Relaxed structures from a DFT study of Hf(NEtMe)4 adsorbed on amorphous SiO2 with 2.1 OSiMe3 and 2.1 OH per nm²

They can include metastable forms and reference structures, such as a clean host or a free molecule. Learned potentials proposed many of the starting structures, and made any amorphous part.

A slab (C21H68HfN4O60Si32), relaxed in r2SCAN+rVV10 with the first 34 atoms held:
186
Lattice="12.0481 0 0 -0.1842 12.0409 0 0 0 38" pbc="T T F"
H 6.495 8.504 5
H 1.397 2.37 5.221
H 5.891 4.253 5.189
H 11.44 11.547 5.236
O 0.269 11.591 5.618
O 0.771 2.226 5.933
O 8.161 3.645 6.092
H 10.633 4.226 6.212
Si 6.606 3.958 6.436
Si 6.571 8.685 6.449
Si 0.771 0.764 6.654
O 7.192 10.182 6.744
H 2.94 4.14 6.884
Si 9.444 3.98 7.027
O 5.941 2.668 7.147
O 7.549 7.546 7.092
O 5.076 8.57 7.086
O 2.237 0.405 7.21
O 6.488 5.182 7.481
O 9.145 0.083 7.704
O 11.695 0.874 7.784
O 9.067 5.368 7.81
O 3.884 10.753 7.875
O 9.703 2.679 7.951
Si 7.654 6.183 7.968
Si 7.948 10.878 8
Si 3.326 0.06 8.346
Si 10.2 1.178 8.301
Si 4.285 9.267 8.312
O 8.806 9.659 8.647
O 2.967 8.441 8.835
O 6.863 11.426 9.101
O 5.329 9.28 9.562
O 2.308 11.819 9.685
Si 3.017 4.295 8.329
O 3.029 5.892 8.444
O 4.473 1.161 8.66
Si 5.366 2.513 8.667
O 4.385 3.743 8.991
O 1.807 3.597 9.155
O 7.321 6.439 9.527
Si 2.851 7.013 9.563
O 6.535 2.611 9.801
O 10.343 1.099 9.907
Si 9.197 9.484 10.216
O 1.403 6.761 10.252
O 10.662 10.059 10.507
O 11.74 3.261 10.563
O 4.139 7.018 10.566
Si 1.309 3.313 10.675
O 9.015 7.971 10.716
Si 7.095 11.484 10.703
O 9.039 3.169 10.788
Si 10.455 2.359 10.934
Si 4.971 8.386 10.905
Si 7.605 2.432 11.009
Si 7.676 7.08 10.96
Si 2.017 0.289 11.14
O 7.942 0.852 11.076
O 8.162 10.352 11.109
O 1.976 1.921 11.219
O 0.338 11.814 11.409
O 6.415 7.977 11.5
O 1.715 4.572 11.642
Si 1.171 6.114 11.731
O 5.841 11.288 11.704
Si 11.394 10.625 11.833
O 3.975 9.234 11.851
O 7.986 6.005 12.108
O 2.792 11.622 12.246
O 11.716 6.113 12.34
O 10.714 1.841 12.433
O 0.174 9.348 12.373
O 7.091 2.771 12.511
O 1.946 7.207 12.666
Si 3.364 10.264 12.938
O 10.333 11.281 12.901
Si 1.137 8.464 13.341
H 7.973 10.29 13.354
Si 5.943 11.234 13.351
Si 10.292 0.75 13.543
Si 8.314 6.266 13.694
H 4.281 2.995 13.826
H 4.961 4.628 13.818
O 9.737 7.059 13.791
O 2.249 9.517 13.848
O 7.136 10.239 13.832
O 6.209 0.697 13.9
O 8.743 1.076 13.902
Si 7.326 1.858 13.854
Si 11.252 6.516 13.872
O 4.565 10.651 13.936
H 6.983 8.05 14.12
H 1.924 0.072 14.447
O 7.139 7.136 14.392
H 4.074 7.569 14.408
O 0.149 7.757 14.404
C 4.513 3.86 14.455
O 8.564 4.895 14.468
H 7.912 4.222 14.721
H 3.566 4.255 14.83
O 11.466 5.27 14.846
O 11.164 0.904 14.871
O 7.073 2.807 15.134
H 11.174 9.911 15.09
C 1.798 0.275 15.511
H 2.856 6.991 15.541
C 3.902 7.298 15.451
H 2.151 1.293 15.689
H 4.536 6.443 15.676
Si 5.644 3.37 15.85
Si 0.016 0.09 16.012
H 1.319 3.324 16.146
H 5.227 8.841 16.139
C 11.308 10.365 16.072
H 2.267 11.634 16.061
H 7.713 9.188 16.161
H 3.529 9.287 16.187
H 4.682 1.126 16.286
H 10.137 2.921 16.329
H 8.261 11.388 16.261
H 6.627 5.597 16.354
C 4.231 8.459 16.383
H 1.963 4.935 16.468
Si 11.547 4.96 16.477
H -0.034 9.741 16.626
H 10.347 10.305 16.589
H 6.629 11.871 16.713
C 1.188 4.22 16.757
C 4.897 2.019 16.877
H 9.218 4.329 16.866
C 6.178 4.784 16.928
C 10.172 3.811 16.961
H 0.113 7.271 17.148
C 7.659 11.8 17.073
H 10.412 7.042 17.159
H 7.375 7.784 17.161
C 7.806 8.797 17.181
H 8.207 0.771 17.272
H 3.953 2.368 17.307
C 11.367 6.567 17.401
H 8.879 8.681 17.4
H 5.331 5.203 17.477
C 11.786 0.835 17.692
H 5.553 1.734 17.703
H 6.908 4.44 17.666
H 0.097 1.861 17.768
H 1.355 3.951 17.803
N 4.201 8.115 17.796
H 2.594 6.709 17.897
H 2.11 8.411 17.897
H 10.728 0.821 17.966
H 10.286 3.489 18
C 2.888 7.709 18.247
N 7.139 9.621 18.172
C 7.724 10.935 18.331
H 4.652 11.287 18.308
H 0.279 0.235 18.43
H 11.387 6.403 18.482
H 3.112 10.445 18.511
H 8.78 10.841 18.645
H 3.409 0.143 18.82
C 3.747 11.231 18.923
Hf 5.682 8.586 19.125
H 7.201 11.441 19.149
H 2.837 7.699 19.341
H 8.9 7.929 19.518
H 4.441 6.081 19.907
H 5.747 4.897 19.956
N 6.365 6.924 20.114
H 8.053 5.676 20.215
C 5.409 5.861 20.367
C 4.081 10.965 20.382
C 8.676 7.707 20.562
N 4.897 9.782 20.586
C 7.654 6.591 20.686
H 4.6 11.845 20.8
H 8.314 8.626 21.032
H 3.142 10.876 20.956
H 9.607 7.423 21.055
H 5.241 5.715 21.445
H 7.524 6.34 21.753
C 5.119 9.559 22.004
H 5.732 8.671 22.164
H 4.17 9.415 22.544
H 5.628 10.415 22.473

A slab (C21H68HfN4O60Si32), relaxed in r2SCAN+rVV10 with the first 34 atoms held:
186
Lattice="12.0481 0 0 -0.1842 12.0409 0 0 0 38" pbc="T T F"
H 6.495 8.504 5
H 1.397 2.37 5.221
H 5.891 4.253 5.189
H 11.44 11.547 5.236
O 0.269 11.591 5.618
O 0.771 2.226 5.933
O 8.161 3.645 6.092
H 10.633 4.226 6.212
Si 6.606 3.958 6.436
Si 6.571 8.685 6.449
Si 0.771 0.764 6.654
O 7.192 10.182 6.744
H 2.94 4.14 6.884
Si 9.444 3.98 7.027
O 5.941 2.668 7.147
O 7.549 7.546 7.092
O 5.076 8.57 7.086
O 2.237 0.405 7.21
O 6.488 5.182 7.481
O 9.145 0.083 7.704
O 11.695 0.874 7.784
O 9.067 5.368 7.81
O 3.884 10.753 7.875
O 9.703 2.679 7.951
Si 7.654 6.183 7.968
Si 7.948 10.878 8
Si 3.326 0.06 8.346
Si 10.2 1.178 8.301
Si 4.285 9.267 8.312
O 8.806 9.659 8.647
O 2.967 8.441 8.835
O 6.863 11.426 9.101
O 5.329 9.28 9.562
O 2.308 11.819 9.685
Si 3.013 4.296 8.332
O 3.016 5.893 8.455
O 4.473 1.162 8.661
Si 5.365 2.514 8.666
O 4.383 3.744 8.99
O 1.804 3.601 9.161
O 7.326 6.435 9.532
Si 2.853 7.018 9.572
O 6.54 2.613 9.796
O 10.345 1.098 9.907
Si 9.206 9.474 10.209
O 1.414 6.78 10.283
O 10.685 10.027 10.463
O 11.741 3.263 10.578
O 4.144 7.021 10.57
Si 1.31 3.32 10.683
O 9.016 7.966 10.72
Si 7.104 11.479 10.7
O 9.046 3.164 10.798
Si 10.462 2.351 10.943
Si 4.97 8.392 10.909
Si 7.608 2.43 11.004
Si 7.674 7.079 10.968
Si 2.017 0.295 11.139
O 7.942 0.85 11.074
O 8.178 10.353 11.101
O 1.978 1.927 11.22
O 0.334 11.817 11.384
O 6.415 7.984 11.502
O 1.715 4.579 11.653
O 5.849 11.274 11.697
Si 1.183 6.125 11.758
O 3.965 9.243 11.843
Si 11.405 10.61 11.787
O 7.981 6.019 12.131
O 0.208 9.351 12.335
O 2.786 11.636 12.255
O 10.727 1.821 12.44
O 11.728 6.139 12.364
O 7.089 2.77 12.503
O 1.958 7.207 12.711
O 10.299 11.245 12.816
Si 3.364 10.276 12.935
Si 1.144 8.486 13.342
H 7.973 10.271 13.318
Si 5.95 11.226 13.342
Si 10.281 0.692 13.502
Si 8.325 6.274 13.717
Si 7.33 1.846 13.837
H 4.336 3.492 13.803
O 9.748 7.062 13.809
O 7.149 10.239 13.823
O 6.209 0.691 13.888
O 8.741 1.05 13.881
Si 11.27 6.552 13.896
O 2.253 9.537 13.857
O 4.571 10.65 13.93
H 5.216 5.003 14.091
H 7.05 8.083 14.173
O 7.169 7.159 14.429
O 0.131 7.829 14.413
O 8.576 4.898 14.482
C 4.662 4.194 14.576
H 7.927 4.216 14.715
O 11.164 0.727 14.836
O 11.534 5.324 14.876
H 3.767 4.642 15.016
O 7.096 2.79 15.122
H 4.728 7.972 15.13
H 10.432 9.66 15.159
H 3.102 7.34 15.353
H 8.98 10.501 15.721
H 0.432 2.612 15.792
H 1.195 10.892 15.784
H 4.431 1.223 15.876
Si 5.691 3.358 15.881
H 1.834 3.671 15.938
C 4.005 7.654 15.882
C 10.026 10.283 15.958
Si 11.008 11.843 16.232
H 6.41 9.141 16.287
H 3.346 9.654 16.338
C 0.875 3.408 16.393
H 4.427 6.785 16.392
Si 11.804 4.893 16.454
H 5.554 10.687 16.496
C 4.812 1.908 16.637
C 0.744 11.474 16.591
H 1.51 0.351 16.705
H 9.656 3.699 16.743
H 6.768 5.425 16.703
H 1.59 6.492 16.909
C 3.7 8.765 16.883
H 10.03 9.682 16.872
C 5.907 9.785 17.02
H 3.964 2.249 17.237
C 6.296 4.553 17.163
H 9.511 5.388 17.211
H 9.375 1.072 17.321
H 5.476 1.343 17.296
C 10.169 4.517 17.254
C 0.603 6.3 17.336
H 0.031 7.229 17.272
H 1.078 3.013 17.392
H 2.875 8.454 17.534
H 0.851 10.895 17.512
C 10.397 0.791 17.592
N 4.827 9.114 17.724
H 6.683 10.111 17.73
H 10.947 1.707 17.81
H 7.027 4.082 17.826
H 5.468 4.912 17.778
H 7.432 7.664 18.145
H 3.726 11.533 18.244
H 10.296 4.242 18.305
H 0.74 6.062 18.395
H 10.346 0.201 18.511
H 9.867 7.648 18.517
H 3.768 6.568 18.67
H 2.908 0.64 19.137
C 7.803 7.491 19.16
H 9.186 9.155 19.162
C 3.381 11.816 19.241
H 7.853 6.396 19.286
C 9.211 8.069 19.283
H 3.451 5.127 19.637
H 2.779 10.991 19.636
H 5.304 0.943 19.731
C 3.842 6.146 19.676
Hf 5.147 9.107 19.722
H 4.901 6.091 19.945
N 6.849 8.05 20.101
C 4.729 0.105 20.162
H 9.656 7.848 20.255
H 1.996 6.98 20.404
N 5.42 11.018 20.415
C 3.065 6.982 20.679
H 7.328 0.156 20.78
N 3.544 8.349 20.761
H 4.334 0.485 21.121
C 6.535 11.411 21.254
C 7.103 7.664 21.477
H 1.71 9.151 21.462
H 7.192 10.562 21.452
H 7.168 6.57 21.584
H 3.119 6.501 21.671
C 2.775 9.097 21.738
H 3.153 10.116 21.832
H 8.031 8.09 21.881
H 6.287 8.006 22.124
H 6.194 11.809 22.223
H 2.825 8.631 22.734

A slab (C9H36O60Si32), relaxed in r2SCAN+rVV10 with the first 34 atoms held:
137
Lattice="12.0481 0 0 -0.1842 12.0409 0 0 0 31" pbc="T T F"
H 6.495 8.504 5
H 1.397 2.37 5.221
H 5.891 4.253 5.189
H 11.44 11.547 5.236
O 0.269 11.591 5.618
O 0.771 2.226 5.933
O 8.161 3.645 6.092
H 10.633 4.226 6.212
Si 6.606 3.958 6.436
Si 6.571 8.685 6.449
Si 0.771 0.764 6.654
O 7.192 10.182 6.744
H 2.94 4.14 6.884
Si 9.444 3.98 7.027
O 5.941 2.668 7.147
O 7.549 7.546 7.092
O 5.076 8.57 7.086
O 2.237 0.405 7.21
O 6.488 5.182 7.481
O 9.145 0.083 7.704
O 11.695 0.874 7.784
O 9.067 5.368 7.81
O 3.884 10.753 7.875
O 9.703 2.679 7.951
Si 7.654 6.183 7.968
Si 7.948 10.878 8
Si 3.326 0.06 8.346
Si 10.2 1.178 8.301
Si 4.285 9.267 8.312
O 8.806 9.659 8.647
O 2.967 8.441 8.835
O 6.863 11.426 9.101
O 5.329 9.28 9.562
O 2.308 11.819 9.685
Si 3.017 4.295 8.33
O 3.016 5.892 8.45
O 4.471 1.163 8.66
Si 5.363 2.514 8.664
O 4.388 3.748 8.989
O 1.812 3.59 9.157
O 7.322 6.434 9.53
Si 2.849 7.016 9.567
O 6.537 2.61 9.791
O 10.339 1.096 9.907
Si 9.202 9.478 10.215
O 1.403 6.771 10.265
O 10.674 10.034 10.51
O 11.743 3.258 10.553
O 4.139 7.019 10.567
Si 1.311 3.31 10.676
O 9.011 7.967 10.716
Si 7.101 11.482 10.7
O 9.04 3.173 10.771
Si 10.456 2.363 10.925
Si 4.967 8.389 10.905
Si 7.607 2.436 10.996
Si 7.669 7.081 10.964
Si 2.013 0.285 11.143
O 7.935 0.855 11.082
O 8.175 10.358 11.105
O 1.979 1.919 11.223
O 0.324 11.825 11.388
O 6.413 7.988 11.495
O 1.706 4.573 11.644
Si 1.166 6.115 11.739
O 5.844 11.269 11.694
O 3.966 9.238 11.842
Si 11.394 10.631 11.828
O 7.966 6.022 12.13
O 11.709 6.124 12.344
O 2.763 11.609 12.268
O 10.71 1.857 12.428
O 0.199 9.38 12.396
O 7.093 2.79 12.493
O 1.943 7.198 12.687
Si 3.367 10.254 12.947
O 10.314 11.293 12.874
Si 5.952 11.229 13.339
Si 1.143 8.466 13.354
H 7.995 10.315 13.36
Si 10.283 0.759 13.527
H 4.168 2.663 13.749
H 4.726 4.34 13.69
Si 8.285 6.311 13.716
Si 7.317 1.874 13.833
O 9.727 7.068 13.796
O 7.157 10.256 13.836
O 6.214 0.699 13.866
O 8.742 1.107 13.911
Si 11.241 6.529 13.875
O 2.281 9.484 13.876
O 4.576 10.649 13.931
H 7.038 8.157 14.161
C 4.336 3.561 14.351
O 7.139 7.226 14.398
O 0.135 7.773 14.408
O 8.49 4.943 14.51
H 3.362 3.894 14.715
H 7.819 4.28 14.741
O 11.178 0.887 14.844
O 11.456 5.283 14.849
H 1.623 11.687 14.951
O 7.005 2.819 15.105
H 10.926 9.775 15.113
Si 5.498 3.228 15.767
H 1.067 3.078 15.979
C 10.702 10.328 16.024
C 1.327 11.933 15.972
H 9.614 10.438 16.085
Si 11.523 11.995 16.12
H 1.945 0.865 16.216
H 4.728 0.918 16.218
H 6.137 5.593 16.186
H 9.895 3.123 16.404
H 1.957 4.547 16.398
Si 11.576 4.941 16.469
H 1.779 11.19 16.631
C 1.087 3.938 16.654
C 4.921 1.81 16.818
C 5.802 4.746 16.789
H 9.187 4.643 16.946
H 11.014 9.704 16.865
C 10.069 4.006 17.021
H 0.531 7.121 17.122
H 10.82 7.16 17.25
H 3.994 2.076 17.331
H 4.882 5.046 17.298
C 11.704 6.54 17.419
H 5.663 1.558 17.58
H 6.556 4.554 17.556
C 11.213 0.761 17.72
H 1.225 3.572 17.674
H 10.129 0.873 17.8
H 11.664 1.746 17.839
H 10.175 3.682 18.06
H 11.769 6.345 18.492
H 11.546 0.137 18.554

The free adsorbate (C12H32HfN4), relaxed in r2SCAN+rVV10:
49
C12H32HfN4
Hf -0.096 -0.199 0.253
C -1.775 -1.836 -3.236
C -1.65 -0.523 -2.467
N -1.608 -0.682 -1.026
C -2.875 -1.092 -0.452
H -0.941 -2.499 -2.993
H -2.702 -2.358 -2.994
H -1.769 -1.655 -4.313
H -2.49 0.137 -2.744
H -0.739 -0.008 -2.785
H -2.826 -1.061 0.642
H -3.693 -0.421 -0.759
H -3.166 -2.114 -0.731
C 2.086 2.954 -1.724
C 2.094 1.992 -0.539
N 1.378 0.756 -0.771
C 1.978 -0.09 -1.787
H 1.062 3.19 -2.021
H 2.598 2.529 -2.588
H 2.594 3.885 -1.465
H 3.142 1.773 -0.266
H 1.647 2.484 0.331
H 1.889 0.319 -2.801
H 1.487 -1.074 -1.804
H 3.047 -0.271 -1.591
C -1.708 2.602 0.186
C -1.517 2.203 1.64
N -0.775 0.966 1.796
C -0.638 0.625 3.2
H -2.291 1.854 -0.357
H -0.746 2.715 -0.324
H -2.232 3.556 0.115
H -0.996 3.015 2.174
H -2.505 2.114 2.124
H -0.102 -0.318 3.32
H -1.619 0.515 3.686
H -0.091 1.403 3.754
C 2.685 -0.84 1.903
C 1.821 -2.089 1.871
N 0.593 -1.921 1.118
C -0.162 -3.159 1.086
H 3.557 -0.998 2.54
H 2.136 0.018 2.304
H 3.035 -0.575 0.904
H 1.578 -2.388 2.906
H 2.409 -2.923 1.454
H -0.423 -3.501 2.099
H 0.409 -3.971 0.609
H -1.089 -3.038 0.522
